Relaxed structures from a DFT study of an O vacancy in amorphous In-Ga-Zn oxide (In:Ga:Zn = 1:3:6)

They can include metastable forms and reference structures, such as a clean host or a free molecule. Learned potentials proposed many of the starting structures, and made any amorphous part.

A periodic cell (Ga21In7O83Zn42, charge +2), relaxed in r2SCAN:
153
Lattice="12.4726 0 0 0 12.4726 0 0 0 12.4726" pbc="T T T"
O 2.848 5.678 0.012
Zn 1.812 2.066 0.131
Zn 9.575 11.917 0.119
O 12.147 5.884 0.206
O 5.692 11.464 0.197
Ga 2.41 9.307 0.341
O 8.213 0.804 0.409
Ga 8.752 8.978 0.609
Ga 9.68 6.154 0.685
Zn 12.096 7.888 0.669
O 11.391 11.255 0.771
O 3.464 0.837 0.865
In 9.207 2.632 1.431
O 7.466 3.683 1.359
O 4.797 3.638 1.499
Zn 6.423 7.281 1.538
Zn 6.967 12.275 1.544
O 1.55 3.368 1.601
Zn 3.105 4.681 1.588
Zn 11.974 0.499 1.698
O 10.156 4.684 1.693
O 8.521 7.25 1.717
In 12.259 4.645 1.893
Zn 2.328 11.621 1.925
Ga 4.392 1.918 2.04
O 1.88 9.65 2.044
O 9.119 10.19 1.957
O 11.564 8.629 2.314
Ga 10.956 10.314 2.284
O 10.32 1.167 2.394
O 5.999 1.228 2.548
Ga 6.261 4.277 2.583
O 5.222 8.435 2.638
O 1.083 0.362 2.727
O 0.664 6.357 2.841
O 6.738 11.023 2.955
O 6.389 6.007 3.069
Ga 5.228 10.102 3.344
O 3.525 5.228 3.398
In 1.232 2.261 3.509
Zn 8.542 6.477 3.481
O 3.641 11.058 3.476
O 3.43 1.958 3.643
O 12.023 3.554 3.654
Ga 12.105 7.613 3.701
Zn 8.185 9.964 3.673
Zn 4.75 6.891 3.766
Zn 2.39 9.147 3.773
O 11.075 11.088 3.918
Ga 6.55 1.777 4.224
Zn 2.043 6.143 4.168
In 9.814 0.271 4.294
O 8.36 1.836 4.264
O 5.952 3.553 4.319
O 10.69 6.68 4.406
Zn 3.808 0.202 4.532
Zn 3.951 3.662 4.491
O 8.497 4.851 4.5
O 8.079 8.243 4.606
O 3.18 7.696 4.741
Zn 11.598 5.003 4.881
O 0.64 8.651 4.876
Zn 9.386 3.225 5.037
O 8.441 11.305 5.237
O 5.638 9.956 5.251
O 5.585 0.775 5.428
Zn 11.973 10.182 5.382
O 1.266 2.156 5.554
O 0.801 5.684 5.691
Zn 9.652 7.608 5.739
In 6.946 5.158 5.769
O 5.74 6.872 5.766
Ga 6.646 8.492 5.839
Zn 6.657 11.657 5.822
O 10.595 1.062 5.988
O 3.555 4.279 6.211
Zn 11.961 2.457 6.346
O 10.688 3.937 6.271
O 3.19 12.088 6.341
Zn 1.379 0.428 6.411
O 10.564 9.162 6.425
Zn 3.957 7.237 6.54
Zn 1.036 7.561 6.573
Zn 4.226 10.482 6.675
O 0.316 11.269 6.747
Zn 8.994 10.339 6.798
Ga 1.926 4.775 6.861
O 8.703 6.365 6.983
Zn 4.598 0.728 7.268
O 7.615 9.001 7.336
O 6.525 4.088 7.441
O 2.506 6.487 7.52
O 4.472 8.83 7.501
Zn 11.227 12.438 7.481
Zn 4.66 3.659 7.606
Zn 9.821 4.961 7.625
O 5.718 11.634 7.642
O 0.113 1.322 7.811
O 0.363 8.633 8.011
Ga 11.107 9.308 8.267
Zn 1.209 10.606 8.316
O 10.112 11.033 8.289
O 3.928 2.023 8.421
O 1.424 3.982 8.403
Ga 8.252 7.578 8.368
O 9.841 8.185 9.081
In 1.414 1.923 9.263
Zn 6.524 4.82 9.252
Zn 2.939 5.701 9.331
Ga 4.207 8.77 9.301
O 10.367 4.608 9.358
O 7.109 6.663 9.426
Zn 12.344 4.644 9.543
O 2.548 9.657 9.481
Ga 5.979 11.529 9.459
O 4.552 4.38 9.597
O 1.222 12.164 9.671
Zn 1.005 8.309 9.897
Zn 9.19 11.556 9.943
O 1.049 6.206 10.033
O 4.023 7.141 10.021
O 7.478 12.441 9.957
O 5.602 9.804 10.112
Ga 4.286 2.631 10.179
O 11.947 9.749 10.17
O 4.447 12.321 10.262
O 12.438 2.933 10.419
O 7.487 3.542 10.544
Zn 2.814 11.36 10.451
Ga 9.233 4.209 10.747
O 10.626 0.158 10.848
Zn 10.295 8.902 10.814
O 2.685 2.213 10.911
Zn 7.475 1.541 11.13
Ga 11.307 1.846 11.272
Zn 7.221 6.847 11.307
In 0.01 11.513 11.346
O 5.508 2.05 11.515
O 8.817 5.745 11.63
O 9.077 10.268 11.579
O 9.901 2.868 11.867
Ga 1.269 6.211 11.851
Zn 4.304 6.806 11.88
Ga 4.691 0.4 12.004
O 1.193 8.141 12.005
Ga 5.636 9.748 11.998
O 1.999 11.037 12.223
Zn 6.305 3.988 12.263
O 0.139 1.087 12.405
O 7.008 8.568 12.449
O 4.106 8.784 12.363
O 5.928 5.944 12.468
O 10.238 7.924 12.463

A periodic cell (Ga21In7O83Zn42, charge +2), relaxed in HSE06:
153
Lattice="12.4726 0 0 0 12.4726 0 0 0 12.4726" pbc="T T T"
O 2.861 5.7 0.03
Zn 1.806 2.056 0.119
Zn 9.569 11.907 0.107
O 12.178 5.881 0.213
O 5.7 11.477 0.183
Ga 2.411 9.311 0.337
O 8.217 0.802 0.408
Ga 8.758 8.969 0.604
Ga 9.672 6.145 0.688
Zn 12.101 7.868 0.684
O 3.477 0.855 0.849
O 11.38 11.265 0.782
In 9.211 2.63 1.406
O 7.472 3.673 1.372
O 4.804 3.637 1.503
Zn 6.419 7.287 1.526
Zn 6.953 12.284 1.545
O 1.552 3.368 1.591
Zn 3.108 4.671 1.587
Zn 11.948 0.51 1.701
O 10.179 4.667 1.658
O 8.518 7.241 1.706
In 12.272 4.651 1.892
Zn 2.308 11.61 1.936
Ga 4.392 1.921 2.038
O 1.9 9.644 2.041
O 9.121 10.166 1.957
O 11.588 8.642 2.321
Ga 10.949 10.312 2.287
O 10.305 1.197 2.418
O 5.996 1.236 2.552
Ga 6.259 4.274 2.582
O 5.231 8.437 2.643
O 1.075 0.376 2.702
O 0.664 6.362 2.844
O 6.733 11.021 2.952
O 6.388 6.004 3.056
Ga 5.231 10.1 3.348
O 3.525 5.232 3.396
In 1.236 2.257 3.494
Zn 8.481 6.492 3.481
O 3.647 11.053 3.482
O 3.429 1.962 3.633
O 12.062 3.573 3.641
Ga 12.109 7.615 3.704
Zn 8.186 9.976 3.676
Zn 4.747 6.892 3.758
Zn 2.383 9.155 3.781
O 11.062 11.096 3.915
Ga 6.546 1.783 4.225
Zn 2.045 6.148 4.168
In 9.813 0.279 4.309
O 8.348 1.821 4.316
O 5.955 3.556 4.316
O 10.711 6.678 4.416
Zn 3.809 0.206 4.531
Zn 3.956 3.67 4.486
O 8.481 4.873 4.521
O 8.082 8.242 4.602
O 3.182 7.698 4.74
Zn 11.62 5 4.885
O 0.641 8.653 4.877
Zn 9.359 3.241 5.039
O 8.446 11.303 5.24
O 5.654 9.952 5.251
O 5.587 0.775 5.42
Zn 11.964 10.18 5.382
O 1.24 2.103 5.518
O 0.815 5.694 5.7
Zn 9.653 7.592 5.733
In 6.944 5.167 5.787
O 5.75 6.874 5.765
Ga 6.657 8.488 5.834
Zn 6.662 11.666 5.817
O 10.587 1.038 6.004
O 3.533 4.245 6.213
Zn 11.958 2.427 6.336
O 10.691 3.922 6.253
O 3.196 12.087 6.337
Zn 1.376 0.401 6.407
O 10.562 9.15 6.425
Zn 3.958 7.26 6.535
Zn 1.029 7.558 6.583
Zn 4.251 10.49 6.672
Zn 8.996 10.325 6.796
O 0.309 11.247 6.76
Ga 1.928 4.781 6.873
O 8.719 6.359 6.992
Zn 4.601 0.722 7.258
O 7.622 8.982 7.33
O 6.525 4.095 7.436
O 2.524 6.479 7.523
O 4.452 8.84 7.51
Zn 11.231 12.426 7.488
Zn 4.661 3.661 7.603
Zn 9.838 4.941 7.613
O 5.729 11.637 7.644
O 0.13 1.3 7.806
O 0.347 8.616 8.027
Ga 11.097 9.294 8.262
O 10.111 11.015 8.29
O 3.973 2.021 8.419
O 1.363 3.959 8.366
Ga 8.261 7.567 8.367
Zn 1.172 10.607 8.356
O 9.839 8.185 9.088
Zn 6.517 4.82 9.249
In 1.38 1.932 9.267
Zn 2.969 5.737 9.339
Ga 4.205 8.791 9.306
O 10.362 4.621 9.359
O 7.123 6.657 9.426
Zn 12.344 4.645 9.546
O 2.544 9.663 9.491
Ga 5.972 11.541 9.459
O 4.541 4.385 9.588
O 1.201 12.171 9.694
Zn 1.005 8.312 9.909
Zn 9.188 11.55 9.936
O 1.075 6.194 10.043
O 4.046 7.168 10.033
O 7.478 12.44 9.951
O 5.598 9.821 10.113
Ga 4.275 2.635 10.167
O 11.954 9.757 10.179
O 4.438 12.314 10.268
O 12.412 2.926 10.414
O 7.488 3.55 10.543
Zn 2.796 11.368 10.459
Ga 9.232 4.211 10.74
O 10.623 0.151 10.848
Zn 10.31 8.896 10.82
O 2.666 2.231 10.885
Zn 7.473 1.542 11.121
Ga 11.294 1.838 11.269
Zn 7.232 6.85 11.304
In 0 11.516 11.359
O 5.502 2.055 11.495
O 8.821 5.737 11.633
O 9.085 10.256 11.577
O 9.884 2.856 11.849
Ga 1.289 6.217 11.855
Zn 4.308 6.826 11.892
Ga 4.699 0.411 11.996
O 1.198 8.14 12.011
Ga 5.643 9.76 11.994
O 1.981 11.036 12.23
Zn 6.323 3.999 12.267
O 0.12 1.093 12.406
O 7.014 8.579 12.441
O 4.113 8.807 12.372
O 5.936 5.955 12.463
O 10.243 7.91 12.469

A periodic cell (Ga21In7O83Zn42), relaxed in r2SCAN:
153
Lattice="12.4726 0 0 0 12.4726 0 0 0 12.4726" pbc="T T T"
O 10.396 8.054 0.008
Zn 1.94 2.056 0.073
O 7.046 8.663 0.06
O 5.698 11.499 0.145
O 11.893 5.679 0.217
O 2.653 5.852 0.184
Ga 2.486 9.312 0.353
Zn 9.63 11.863 0.376
O 8.204 0.783 0.543
Ga 9.985 6.258 0.61
Zn 12.1 8.839 0.659
Ga 8.841 8.974 0.704
O 11.714 10.793 0.685
O 3.528 0.951 0.756
O 11.015 2.501 0.931
O 7.372 3.729 1.28
O 4.696 3.7 1.404
Zn 12.029 0.788 1.518
In 9.018 2.571 1.47
Zn 6.937 12.197 1.549
O 1.51 3.314 1.616
Zn 6.481 7.381 1.588
Zn 2.978 4.687 1.654
O 8.597 7.293 1.671
In 11.997 4.31 1.819
Zn 2.299 11.608 1.924
Ga 4.384 1.984 2.014
O 9.942 4.934 1.957
O 9.198 10.226 1.993
O 1.925 9.576 2.069
O 10.376 0.086 2.241
O 5.979 1.214 2.436
Ga 11.023 10.608 2.447
Ga 6.14 4.348 2.482
O 11.544 8.781 2.48
O 1.039 0.381 2.647
O 5.133 8.441 2.657
O 6.397 6.041 2.997
O 0.499 6.069 2.958
O 6.725 10.968 2.957
Zn 8.764 6.088 3.241
Ga 5.17 10.115 3.342
O 3.693 11.22 3.358
In 1.238 2.223 3.541
O 3.545 5.157 3.472
O 3.425 1.984 3.619
Ga 12.016 7.511 3.63
Zn 8.223 9.968 3.646
O 8.575 1.928 3.744
O 11.818 3.319 3.688
Zn 2.28 8.889 3.736
Zn 4.804 6.865 3.82
Ga 6.703 1.807 4.019
O 5.958 3.487 4.14
Zn 2.006 6.024 4.183
O 11.208 11.012 4.211
In 9.92 0.204 4.312
Zn 3.938 0.271 4.485
O 10.651 6.592 4.451
Zn 4.036 3.629 4.601
O 8.065 8.339 4.62
O 8.395 4.867 4.685
Zn 9.515 3.32 4.795
Zn 11.723 4.953 4.811
O 3.164 7.58 4.757
O 0.624 8.417 4.914
O 8.476 11.348 5.219
O 5.787 0.827 5.297
O 5.565 9.998 5.258
Zn 12.1 9.993 5.519
O 1.209 2.128 5.583
Zn 9.563 7.602 5.663
O 0.883 5.483 5.755
O 5.731 6.959 5.776
Ga 6.657 8.556 5.805
Zn 6.685 11.64 5.779
O 10.512 1.08 6.033
In 6.919 5.146 6.096
O 10.702 3.952 6.218
O 3.313 12.274 6.34
Zn 11.914 2.452 6.386
O 3.567 3.842 6.406
Zn 1.435 0.438 6.5
O 10.553 9.1 6.482
Zn 3.953 7.272 6.574
Zn 1.038 7.375 6.626
Zn 4.247 10.58 6.729
Zn 9.045 10.369 6.777
O 0.416 11.225 6.819
Ga 1.996 4.572 6.952
Zn 4.779 0.884 7.14
O 8.628 6.468 7.059
O 7.585 9.127 7.322
Zn 9.838 5.044 7.478
O 2.563 6.348 7.527
Zn 11.245 12.399 7.454
Zn 5.146 3.934 7.568
O 4.266 8.901 7.551
O 5.763 11.658 7.597
O 0.081 1.307 7.852
O 0.375 8.535 8.029
Ga 11.123 9.283 8.288
O 10.133 11.047 8.323
O 5.11 2.176 8.391
Ga 8.22 7.737 8.398
Zn 1.226 10.549 8.42
O 1.254 3.972 8.503
O 9.83 8.235 9.132
O 10.24 4.773 9.268
Zn 2.73 5.7 9.42
Ga 4.196 8.772 9.368
Ga 5.995 11.607 9.414
In 1.123 1.951 9.492
O 4.303 4.452 9.46
Zn 12.172 4.72 9.625
Zn 5.812 5.662 9.635
O 6.995 7.161 9.575
O 2.526 9.615 9.647
O 1.274 12.162 9.682
Ga 4.447 2.646 10.03
O 4.13 7.058 10.004
Zn 0.948 8.3 9.963
Zn 9.259 11.598 10.047
O 7.518 12.429 9.973
O 11.967 9.792 10.127
O 5.565 9.884 10.094
O 0.951 6.243 10.195
O 4.461 12.41 10.21
O 7.083 4.267 10.321
Ga 8.926 4.383 10.518
Zn 2.869 11.397 10.512
O 12.179 3.032 10.57
O 2.779 2.273 10.735
Zn 10.263 9.006 10.827
O 10.582 0.192 11.111
Zn 7.667 1.483 11.186
O 9.236 2.72 11.309
In 0.042 11.571 11.348
O 5.667 2.107 11.434
Ga 11.048 1.996 11.542
Zn 7.375 6.921 11.459
O 8.961 5.843 11.636
O 9.087 10.326 11.665
Ga 4.798 0.498 11.948
Zn 4.193 6.812 11.98
Ga 5.688 9.78 11.966
Ga 1.004 6.313 12.068
O 1.128 8.218 12.087
O 0.356 1.015 12.198
Zn 6.309 4.075 12.15
O 4.147 8.789 12.306
O 2.128 11.052 12.298
O 5.89 6.046 12.435

A periodic cell (Ga21In7O83Zn42), relaxed in HSE06:
153
Lattice="12.4726 0 0 0 12.4726 0 0 0 12.4726" pbc="T T T"
O 10.412 8.102 0.018
O 7.03 8.701 0.009
Zn 1.922 2.056 0.063
O 5.627 11.49 0.107
O 11.937 5.672 0.169
O 2.698 5.851 0.178
Ga 2.48 9.315 0.344
O 8.139 0.677 0.449
Zn 9.643 11.832 0.368
Ga 10.042 6.333 0.626
O 3.545 0.986 0.731
Zn 12.124 8.847 0.677
Ga 8.813 9.021 0.675
O 11.68 10.852 0.767
O 10.921 2.616 0.886
O 7.527 3.63 1.361
O 4.794 3.687 1.415
Zn 6.858 12.143 1.502
Zn 11.952 0.834 1.553
In 9.005 2.212 1.617
O 1.538 3.331 1.596
Zn 3.038 4.666 1.63
Zn 6.467 7.395 1.558
O 8.532 7.397 1.639
In 11.992 4.352 1.805
Zn 2.215 11.579 1.949
Ga 4.415 1.978 1.999
O 9.215 10.284 1.985
O 10.105 5.269 2.109
O 1.881 9.56 2.052
O 10.189 0.401 2.272
O 5.995 1.182 2.449
Ga 6.247 4.293 2.507
O 11.516 8.693 2.489
Ga 11.025 10.471 2.472
O 0.996 0.4 2.632
O 5.11 8.403 2.648
O 0.566 6.103 2.922
O 6.694 10.897 2.901
O 6.439 6.012 2.954
Zn 8.681 6.159 3.218
Ga 5.147 10.07 3.339
O 3.653 11.155 3.376
In 1.26 2.239 3.5
O 3.571 5.141 3.456
O 3.441 1.965 3.595
O 11.888 3.341 3.644
Zn 8.201 9.96 3.627
Ga 12.055 7.465 3.666
Zn 2.284 8.904 3.736
Zn 4.821 6.815 3.794
O 8.509 1.917 3.886
Ga 6.649 1.77 4.063
O 11.237 11.077 4.14
O 5.964 3.462 4.156
Zn 2.03 6.007 4.17
In 9.894 0.205 4.349
Zn 3.891 0.239 4.476
Zn 4.042 3.621 4.586
O 10.782 6.603 4.633
O 8.088 8.323 4.604
O 8.36 4.957 4.711
O 3.175 7.57 4.726
Zn 11.733 4.903 4.825
Zn 9.374 3.372 4.871
O 0.646 8.467 4.905
O 5.578 9.973 5.242
O 8.461 11.329 5.207
O 5.737 0.779 5.304
O 1.183 2.07 5.526
Zn 12.085 10.024 5.499
O 0.904 5.476 5.745
Zn 9.572 7.6 5.686
O 5.74 6.959 5.76
Ga 6.676 8.54 5.784
Zn 6.671 11.619 5.787
O 10.5 1.022 6.072
O 10.667 3.905 6.211
In 6.928 5.188 6.16
Zn 11.899 2.401 6.337
O 3.29 12.249 6.334
O 3.558 3.85 6.386
Zn 1.42 0.416 6.485
Zn 3.945 7.288 6.537
O 10.544 9.148 6.461
Zn 1.018 7.382 6.611
Zn 4.244 10.565 6.709
Zn 9.028 10.382 6.795
O 0.39 11.215 6.838
Ga 2.009 4.598 6.957
Zn 4.751 0.857 7.148
O 8.644 6.464 7.09
O 7.589 9.105 7.307
Zn 9.88 5.041 7.492
O 2.564 6.366 7.516
O 4.231 8.898 7.539
Zn 11.258 12.401 7.505
Zn 5.127 3.919 7.563
O 5.748 11.64 7.587
O 0.109 1.313 7.841
O 0.341 8.524 8.033
Ga 11.112 9.291 8.263
O 10.127 11.044 8.339
O 5.069 2.165 8.385
Ga 8.227 7.737 8.41
O 1.274 3.985 8.501
Zn 1.164 10.562 8.471
O 9.836 8.256 9.123
O 10.276 4.845 9.289
Ga 4.171 8.768 9.348
Zn 2.76 5.718 9.407
Ga 5.974 11.594 9.4
In 1.132 1.975 9.468
O 4.33 4.46 9.455
O 7.033 7.153 9.6
O 2.513 9.614 9.646
Zn 12.203 4.731 9.662
Zn 5.846 5.654 9.686
O 1.248 12.185 9.712
O 7.504 12.405 9.928
Ga 4.445 2.666 10.028
O 4.149 7.067 10.001
Zn 0.941 8.295 9.961
O 11.992 9.825 10.142
O 5.535 9.878 10.064
Zn 9.253 11.612 10.054
O 0.993 6.255 10.201
O 4.441 12.393 10.189
O 7.124 4.283 10.375
Ga 8.973 4.389 10.53
Zn 2.844 11.395 10.509
O 12.194 3.014 10.559
O 2.777 2.269 10.717
Zn 10.296 9.01 10.815
O 10.589 0.18 11.136
Zn 7.663 1.492 11.106
O 9.253 2.655 11.112
O 5.671 2.102 11.404
In 0.036 11.604 11.382
Ga 11.023 2.021 11.533
Zn 7.431 6.918 11.481
O 9.1 10.31 11.649
O 9.004 5.818 11.695
Ga 4.781 0.515 11.908
Ga 5.658 9.778 11.927
Zn 4.229 6.815 11.973
Ga 1.051 6.311 12.071
O 1.129 8.217 12.096
Zn 6.429 4.068 12.223
O 0.31 1.032 12.253
O 4.133 8.791 12.307
O 2.092 11.051 12.299
O 5.929 6.043 12.429

A periodic cell (Ga21In7O83Zn42), relaxed in r2SCAN:
153
Lattice="12.4726 0 0 0 12.4726 0 0 0 12.4726" pbc="T T T"
O 11.981 5.603 0.022
O 7.06 8.62 0.002
Zn 1.923 2.057 0.138
O 2.742 5.824 0.142
O 5.986 5.987 0.139
O 10.458 8.11 0.052
O 5.65 11.453 0.213
Ga 2.491 9.265 0.338
Zn 9.562 11.88 0.277
O 8.037 0.711 0.417
Ga 10.141 6.306 0.477
Ga 8.822 8.978 0.711
O 11.738 10.836 0.745
O 3.546 0.964 0.781
Zn 12.184 8.906 0.808
O 10.998 2.58 0.946
O 7.569 3.614 1.383
Zn 11.985 0.804 1.522
O 4.818 3.686 1.518
In 9.037 2.131 1.628
Zn 3.074 4.687 1.615
Zn 6.904 12.142 1.593
O 1.542 3.341 1.674
Zn 6.578 7.312 1.696
O 8.557 7.369 1.707
In 12.052 4.362 1.761
O 10.193 5.245 1.949
Zn 2.136 11.528 1.892
O 10.234 0.217 2.048
Ga 4.422 1.961 2.047
O 1.809 9.498 2.027
O 9.057 10.302 1.975
Ga 10.847 10.776 2.436
O 6.014 1.219 2.525
Ga 6.334 4.284 2.547
O 1.019 0.405 2.638
O 11.388 8.92 2.559
O 5.206 8.396 2.668
O 0.524 6.226 2.852
O 6.646 11.034 3.096
O 6.414 5.958 3.212
Zn 9.079 6.23 3.203
O 3.518 5.209 3.435
Ga 5.159 10.048 3.392
O 3.549 11.012 3.452
O 3.425 1.952 3.64
In 1.204 2.242 3.556
Ga 12.06 7.639 3.596
O 11.778 3.42 3.687
Zn 8.212 10.052 3.711
Zn 4.738 6.862 3.795
Zn 2.341 9.133 3.806
O 8.582 1.811 3.873
Ga 6.712 1.761 4.145
Zn 1.995 6.151 4.089
O 11.101 11.216 4.186
O 6.037 3.503 4.289
O 8.645 4.806 4.441
Zn 3.854 0.19 4.466
Zn 4.03 3.653 4.495
O 10.734 6.715 4.495
Zn 9.802 3.285 4.556
O 8.048 8.396 4.675
Zn 11.71 5.048 4.845
O 3.15 7.664 4.756
O 0.642 8.597 4.878
In 9.986 0.335 5.027
O 5.521 9.951 5.304
O 5.68 0.797 5.352
Zn 11.995 10.099 5.431
O 8.416 11.338 5.357
O 1.158 2.087 5.581
In 7.03 5.291 5.558
O 0.872 5.671 5.699
Zn 9.592 7.697 5.676
O 5.715 6.942 5.784
Zn 6.6 11.611 5.802
Ga 6.636 8.546 5.873
O 10.743 3.888 6.222
O 3.482 4.118 6.228
O 3.208 12.159 6.291
Zn 1.35 0.392 6.438
O 10.55 9.184 6.497
Zn 3.937 7.255 6.56
Zn 1.028 7.52 6.562
Zn 4.158 10.516 6.726
Zn 12.236 2.834 6.773
O 0.348 11.222 6.829
Ga 1.948 4.769 6.933
Zn 8.957 10.336 6.906
O 8.673 6.462 6.951
Zn 4.665 0.772 7.172
O 6.546 4.413 7.348
Zn 9.774 4.977 7.435
O 7.548 9.059 7.415
Zn 4.799 3.733 7.529
Zn 11.219 12.36 7.521
O 2.541 6.427 7.597
O 4.302 8.86 7.561
O 5.681 11.624 7.632
O 12.448 1.271 7.867
O 0.384 8.562 8.033
O 0.939 3.859 8.155
Ga 11.129 9.286 8.303
O 4.304 2.084 8.384
Ga 8.258 7.626 8.393
Zn 1.212 10.551 8.412
O 10.095 11.042 8.385
O 9.85 8.206 9.129
O 10.26 4.796 9.228
Zn 6.315 5.179 9.163
Ga 4.209 8.806 9.375
Ga 5.971 11.595 9.446
In 1.104 1.878 9.513
O 4.413 4.483 9.517
Zn 2.948 5.819 9.47
O 7.071 6.909 9.531
Zn 12.194 4.741 9.621
O 2.53 9.656 9.616
O 1.252 12.165 9.693
O 7.481 0.015 9.925
Zn 0.986 8.285 9.949
Ga 4.322 2.704 10.12
O 1.066 6.192 10.12
O 4.107 7.188 10.128
O 11.98 9.786 10.123
O 5.587 9.876 10.121
Zn 9.208 11.632 10.068
O 4.447 12.38 10.269
O 7.227 4.016 10.441
O 12.191 3.03 10.525
Zn 2.847 11.397 10.535
Ga 9.059 4.337 10.558
O 2.654 2.392 10.814
Zn 10.286 8.987 10.833
O 10.602 0.178 11.089
Zn 7.635 1.62 11.085
O 9.334 2.639 11.224
O 5.592 2.117 11.432
Zn 7.322 6.853 11.437
In 0.008 11.554 11.366
Ga 11.089 2.002 11.561
O 8.996 5.844 11.619
O 9.089 10.305 11.636
Ga 4.822 0.478 11.984
Ga 1.104 6.293 12
Zn 4.34 6.784 12.006
Ga 5.693 9.746 11.997
O 1.113 8.197 12.071
O 0.345 1.023 12.206
Zn 6.436 4.047 12.257
O 2.102 11.022 12.307
O 4.175 8.768 12.41

A periodic cell (Ga21In7O83Zn42), relaxed in HSE06:
153
Lattice="12.4726 0 0 0 12.4726 0 0 0 12.4726" pbc="T T T"
O 11.999 5.602 0.036
Zn 1.927 2.056 0.118
O 5.99 5.999 0.135
O 10.459 8.106 0.051
O 2.744 5.829 0.156
O 5.647 11.461 0.195
Ga 2.49 9.265 0.336
Zn 9.555 11.878 0.285
O 8.036 0.712 0.424
Ga 10.159 6.303 0.463
Ga 8.824 8.975 0.71
O 3.557 0.992 0.761
Zn 12.183 8.906 0.809
O 11.752 10.839 0.754
O 10.967 2.583 0.939
O 7.565 3.601 1.399
Zn 11.973 0.809 1.512
O 4.812 3.689 1.535
In 9.027 2.115 1.634
Zn 3.063 4.683 1.627
Zn 6.876 12.145 1.588
O 1.53 3.336 1.672
Zn 6.579 7.31 1.697
O 8.55 7.375 1.701
In 12.045 4.356 1.759
O 10.207 5.262 1.94
Zn 2.088 11.503 1.902
O 10.231 0.213 2.048
Ga 4.417 1.966 2.046
O 1.817 9.488 2.026
O 9.068 10.294 1.972
Ga 10.85 10.77 2.436
O 6.003 1.22 2.527
O 1.005 0.41 2.631
Ga 6.327 4.278 2.552
O 11.401 8.921 2.562
O 5.208 8.395 2.673
O 0.52 6.224 2.87
O 6.64 11.023 3.085
O 6.404 5.948 3.212
Zn 9.09 6.233 3.192
O 3.507 5.206 3.447
Ga 5.161 10.04 3.401
In 1.196 2.236 3.544
O 3.548 10.991 3.474
O 3.416 1.947 3.631
Ga 12.062 7.641 3.602
O 11.783 3.422 3.672
Zn 8.213 10.062 3.709
Zn 4.732 6.861 3.789
Zn 2.338 9.143 3.817
O 8.579 1.814 3.869
Ga 6.71 1.763 4.137
Zn 1.992 6.157 4.101
O 11.097 11.212 4.183
O 6.035 3.497 4.288
O 8.638 4.819 4.445
Zn 3.853 0.188 4.464
Zn 4.026 3.649 4.496
O 10.737 6.719 4.495
Zn 9.788 3.291 4.564
O 8.061 8.402 4.672
Zn 11.718 5.049 4.833
O 3.15 7.667 4.755
O 0.641 8.598 4.882
In 9.989 0.325 5.024
O 5.691 0.793 5.339
O 5.536 9.946 5.306
Zn 11.993 10.102 5.441
O 8.419 11.341 5.362
In 7.03 5.304 5.548
O 1.128 2.058 5.552
O 0.872 5.667 5.707
Zn 9.596 7.695 5.679
O 5.726 6.949 5.78
Zn 6.605 11.613 5.803
Ga 6.655 8.543 5.862
O 10.746 3.886 6.211
O 3.456 4.044 6.242
O 3.215 12.171 6.294
Zn 1.35 0.382 6.435
O 10.55 9.184 6.502
Zn 3.943 7.28 6.553
Zn 1.022 7.514 6.569
Zn 4.183 10.525 6.726
Zn 12.236 2.821 6.764
O 0.345 11.218 6.845
Ga 1.95 4.762 6.931
Zn 8.96 10.333 6.909
O 8.688 6.467 6.958
Zn 4.676 0.767 7.158
O 6.551 4.441 7.33
Zn 9.778 4.969 7.43
O 7.554 9.049 7.407
Zn 4.811 3.743 7.524
Zn 11.224 12.363 7.528
O 2.557 6.411 7.581
O 4.261 8.872 7.573
O 5.692 11.62 7.634
O 12.462 1.268 7.875
O 0.367 8.548 8.042
O 0.932 3.859 8.145
Ga 11.121 9.281 8.303
O 4.465 2.076 8.399
Ga 8.263 7.625 8.393
O 10.097 11.042 8.386
Zn 1.168 10.554 8.456
O 9.845 8.216 9.134
O 10.261 4.798 9.224
Zn 6.323 5.179 9.155
Ga 4.194 8.816 9.383
Ga 5.961 11.601 9.447
In 1.081 1.874 9.526
O 4.41 4.484 9.503
Zn 2.955 5.83 9.46
O 7.084 6.908 9.532
Zn 12.197 4.733 9.611
O 2.518 9.66 9.631
O 1.233 12.174 9.72
O 7.477 0.003 9.926
Zn 0.984 8.281 9.954
Ga 4.335 2.708 10.11
O 1.07 6.189 10.128
O 4.093 7.202 10.136
O 11.987 9.802 10.119
O 5.572 9.884 10.121
Zn 9.207 11.63 10.07
O 4.438 12.372 10.272
O 7.232 4.034 10.444
O 12.182 3.025 10.527
Ga 9.062 4.338 10.548
Zn 2.832 11.401 10.545
O 2.657 2.386 10.777
Zn 10.298 8.995 10.836
O 10.6 0.179 11.102
Zn 7.633 1.611 11.077
O 9.33 2.635 11.191
O 5.595 2.119 11.426
Zn 7.337 6.856 11.437
In 12.47 11.564 11.38
Ga 11.072 2.004 11.56
O 9.009 5.834 11.62
O 9.102 10.304 11.639
Ga 4.824 0.489 11.973
Ga 1.114 6.293 12.001
Zn 4.336 6.791 12.011
Ga 5.693 9.749 11.993
O 1.116 8.193 12.078
O 0.336 1.033 12.205
Zn 6.463 4.067 12.262
O 2.093 11.019 12.317
O 4.176 8.78 12.417
O 7.067 8.635 12.462
